Relaxed crystal structures

Sr2Cu3O5 (Immm), relaxed in r2SCAN:
{"group": "Immm", "cell": {"a": 3.409, "b": 3.902, "c": 18.587}, "sites": [["Sr", "4i", 0, 0, 0.3941], ["Cu", "2a", 0, 0, 0], ["Cu", "4i", 0, 0, 0.2112], ["O", "2d", 0.5, 0, 0.5], ["O", "4i", 0, 0, 0.1039], ["O", "4j", 0.5, 0, 0.2823]]}

SrLaCu2O6 (P4/mmm), relaxed in r2SCAN:
{"group": "P4/mmm", "cell": {"a": 3.829, "c": 7.676}, "sites": [["La", "1a", 0, 0, 0], ["Sr", "1b", 0, 0, 0.5], ["Cu", "2h", 0.5, 0.5, 0.2529], ["O", "1c", 0.5, 0.5, 0], ["O", "1d", 0.5, 0.5, 0.5], ["O", "4i", 0, 0.5, 0.238]]}

BaLaCu2O6 (P4/mmm), relaxed in r2SCAN:
{"group": "P4/mmm", "cell": {"a": 3.882, "c": 7.797}, "sites": [["La", "1a", 0, 0, 0], ["Ba", "1b", 0, 0, 0.5], ["Cu", "2h", 0.5, 0.5, 0.2498], ["O", "1c", 0.5, 0.5, 0], ["O", "1d", 0.5, 0.5, 0.5], ["O", "4i", 0, 0.5, 0.2287]]}

Sr2La2Cu3O10 (I4/mmm), relaxed in r2SCAN:
{"group": "I4/mmm", "cell": {"a": 3.836, "c": 27.689}, "sites": [["La", "4e", 0, 0, 0.4304], ["Sr", "4e", 0, 0, 0.2988], ["Cu", "2a", 0, 0, 0], ["Cu", "4e", 0, 0, 0.1401], ["O", "4c", 0, 0.5, 0], ["O", "4e", 0, 0, 0.0705], ["O", "8g", 0, 0.5, 0.1349], ["O", "4e", 0, 0, 0.2096]]}

BaLaCu2O5 (P4/mmm), relaxed in PBEsol:
{"group": "P4/mmm", "cell": {"a": 3.899, "c": 7.602}, "sites": [["La", "1a", 0, 0, 0], ["Ba", "1b", 0, 0, 0.5], ["Cu", "2h", 0.5, 0.5, 0.2433], ["O", "1d", 0.5, 0.5, 0.5], ["O", "4i", 0, 0.5, 0.2041]]}

KBaCu4O4 (I-4m2), relaxed in PBEsol:
{"group": "I-4m2", "cell": {"a": 5.671, "c": 9.956}, "sites": [["Ba", "2a", 0, 0, 0], ["K", "2c", 0, 0.5, 0.25], ["Cu", "8i", 0.259, 0, 0.3565], ["O", "4e", 0, 0, 0.2542], ["O", "4f", 0, 0.5, 0.5254]]}

CuIrO4 (Cmmm), relaxed in r2SCAN:
{"group": "Cmmm", "cell": {"a": 6.245, "b": 6.329, "c": 3.103}, "sites": [["Cu", "2a", 0, 0, 0], ["Ir", "2c", 0.5, 0, 0.5], ["O", "4h", 0.203, 0, 0.5], ["O", "4i", 0, 0.3065, 0]]}

Cu3Mo4O12 (Im-3), relaxed in PBEsol:
{"group": "Im-3", "cell": {"a": 7.404}, "sites": [["Cu", "6b", 0, 0.5, 0.5], ["Mo", "8c", 0.25, 0.25, 0.25], ["O", "24g", 0, 0.1861, 0.3055]]}

LaCu2O4 (I41/a), relaxed in PBEsol:
{"group": "I4_1/a", "origin": 2, "cell": {"a": 5.84, "c": 9.713}, "sites": [["La", "4b", 0, 0.25, 0.625], ["Cu", "8c", 0, 0, 0], ["O", "16f", 0.1443, 0.9744, 0.174]]}

Cu3W2Re2O12 (C2/m), relaxed in r2SCAN:
{"group": "I2/m", "cell": {"a": 7.444, "b": 7.447, "c": 7.446, "beta": 90.14}, "sites": [["Cu", "2b", 0, 0.5, 0], ["Cu", "2d", 0.5, 0, 0], ["Cu", "2c", 0.5, 0.5, 0], ["W", "4f", 0.25, 0.25, 0.75], ["Re", "4e", 0.25, 0.25, 0.25], ["O", "8j", -0.0032, 0.1891, 0.3043], ["O", "8j", 0.1891, 0.3036, -0.0042], ["O", "4i", 0.3052, 0, 0.1905], ["O", "4i", 0.3027, 0, 0.8117]]}

AgCuO2 (C2/m), relaxed in HSE06:
{"group": "C2/m", "cell": {"a": 6.288, "b": 2.764, "c": 6.074, "beta": 92.2}, "sites": [["Cu", "2a", 0, 0, 0], ["Ag", "2d", 0, 0.5, 0.5], ["O", "4i", 0.5934, 0, 0.1752]]}
